Relaxed point defects in YZrRu2 (P4/mmm)

Each is one defect in a periodic cell, named by the atoms that it adds and removes. Nearby atoms may have rearranged, and its site needn't be the most stable one. Unless it was free, the lattice is the bulk crystal's, which may come from another functional.

Ca in place of one Y atom (CaRu24Y11Zr12), relaxed in r2SCAN:
48
Lattice="6.6161 -3.3081 -6.7243 6.6161 3.3081 6.7243 3.3081 -6.6161 6.7243" pbc="T T T"
Zr 6.622 -3.305 -3.374
Ru 8.277 -4.96 -1.801
Ru 4.968 -1.65 -1.801
Ru 8.275 -1.652 -1.801
Y 9.93 -6.653 0.004
Y 6.622 -6.615 0.002
Y 3.313 -3.303 0.001
Y 6.623 -3.305 -0.003
Y 9.93 -3.319 0.005
Y 9.965 -0.002 0.001
Ru 8.258 -8.25 1.845
Ru 11.601 -8.248 1.845
Ru 4.966 -4.96 1.806
Ru 8.278 -4.96 1.815
Ru 11.583 -4.959 1.813
Ru 1.676 -1.669 1.843
Ru 11.565 -1.67 1.843
Ru 4.967 -1.648 1.811
Ru 8.278 -1.649 1.811
Zr 6.622 -6.613 3.363
Zr 9.93 -6.613 3.37
Zr 13.237 -6.614 3.361
Zr 3.313 -3.304 3.363
Zr 6.621 -3.305 3.361
Zr 9.93 -3.306 3.367
Zr 13.238 -3.306 3.365
Zr 3.314 0.003 3.367
Zr 6.621 0.003 3.358
Zr 9.929 0.003 3.365
Ru 8.273 -4.961 4.916
Ru 11.584 -4.963 4.916
Ru 4.986 -4.941 4.885
Ru 14.875 -4.942 4.885
Ru 4.968 -1.651 4.915
Ru 11.585 -1.65 4.922
Ru 8.272 -1.65 4.913
Ru 4.949 1.638 4.883
Ru 8.293 1.639 4.883
Ca 3.313 -6.613 6.726
Y 6.585 -6.608 6.727
Y 9.929 -6.613 6.726
Y 6.621 -3.292 6.723
Y 9.929 -3.305 6.731
Y 6.621 0.042 6.724
Ru 8.275 -4.958 8.529
Ru 11.582 -4.96 8.529
Ru 8.274 -1.651 8.529
Zr 9.929 -3.305 10.102

Ca in place of one Zr atom (CaRu24Y12Zr11), relaxed in r2SCAN:
48
Lattice="6.6161 -3.3081 -6.7243 6.6161 3.3081 6.7243 3.3081 -6.6161 6.7243" pbc="T T T"
Y 6.621 -3.307 -6.684
Ca 6.621 -3.305 -3.36
Ru 8.34 -5.024 -1.783
Ru 4.903 -1.588 -1.779
Ru 8.34 -1.59 -1.779
Y 6.616 -6.609 -0.003
Y 9.935 -6.618 0.007
Y 3.316 -3.31 -0.002
Y 6.622 -3.303 -0.036
Y 9.927 -3.31 -0.002
Ru 8.211 -8.203 1.786
Ru 11.65 -8.206 1.787
Ru 4.967 -4.958 1.813
Ru 8.27 -4.952 1.811
Ru 11.585 -4.959 1.819
Ru 1.724 -1.714 1.783
Ru 4.976 -1.651 1.81
Ru 11.519 -1.713 1.782
Ru 8.266 -1.649 1.81
Zr 6.622 -3.301 3.348
Zr 6.616 -6.607 3.364
Zr 9.93 -6.625 3.365
Zr 13.244 -6.604 3.366
Zr 3.319 -3.311 3.364
Zr 9.923 -3.314 3.362
Zr 13.237 -3.293 3.363
Zr 3.306 0.004 3.364
Zr 6.621 0.003 3.364
Zr 9.937 0.002 3.364
Ru 4.968 -4.96 4.915
Ru 8.272 -4.953 4.908
Ru 11.582 -4.959 4.91
Ru 14.897 -4.967 4.918
Ru 4.977 -1.651 4.907
Ru 11.516 -1.713 4.941
Ru 8.268 -1.649 4.906
Ru 4.977 1.655 4.919
Ru 8.267 1.657 4.918
Y 6.619 -6.609 6.73
Y 9.929 -6.612 6.724
Y 13.24 -6.608 6.73
Y 6.626 -3.3 6.719
Y 9.924 -3.311 6.733
Y 6.622 0.002 6.728
Ru 8.283 -4.961 8.546
Ru 11.574 -4.959 8.545
Ru 8.278 -1.657 8.544
Zr 9.929 -3.309 10.104

Ca in place of one Ru atom (CaRu23Y12Zr12), relaxed in r2SCAN:
48
Lattice="6.6161 -3.3081 -6.7243 6.6161 3.3081 6.7243 3.3081 -6.6161 6.7243" pbc="T T T"
Zr 6.547 -3.371 -3.293
Ru 8.27 -1.652 -1.867
Ru 8.262 -4.973 -1.801
Ru 4.952 -1.661 -1.8
Y 9.859 -6.543 -0.074
Y 3.371 -0.075 -0.076
Y 6.62 -3.303 0.013
Y 9.924 -3.286 0.024
Y 6.628 -0.004 0.022
Y 9.909 0.007 0.022
Ca 11.579 -8.271 1.712
Ru 8.302 -8.264 1.823
Ru 4.964 -4.963 1.802
Ru 11.579 -4.992 1.821
Ru 8.26 -4.947 1.813
Ru 4.973 -1.668 1.814
Ru 11.566 -1.654 1.82
Ru 1.654 -1.623 1.827
Ru 8.268 -1.65 1.829
Zr 6.601 -6.611 3.345
Zr 3.312 -3.331 3.341
Zr 6.612 -3.312 3.344
Zr 13.298 -6.551 3.434
Zr 9.86 -6.541 3.432
Zr 9.926 -3.291 3.363
Zr 13.23 -3.309 3.36
Zr 3.375 -0.074 3.431
Zr 6.628 -0.002 3.368
Zr 9.91 0.009 3.367
Ru 4.961 -4.965 4.924
Ru 8.279 -4.961 4.91
Ru 14.878 -4.964 4.909
Ru 11.58 -4.944 4.929
Ru 8.277 -1.651 4.913
Ru 11.577 -1.652 4.921
Ru 4.964 -1.648 4.911
Ru 4.971 1.647 4.926
Ru 8.269 1.642 4.906
Y 6.685 -3.246 6.648
Y 6.551 3.243 6.647
Y 9.936 -3.319 6.728
Y 13.224 -3.307 6.728
Y 6.617 0.001 6.74
Y 9.919 -0.016 6.729
Ru 8.238 -4.967 8.547
Ru 11.578 -4.961 8.538
Ru 8.281 -1.654 8.539
Zr 9.942 -3.314 10.069
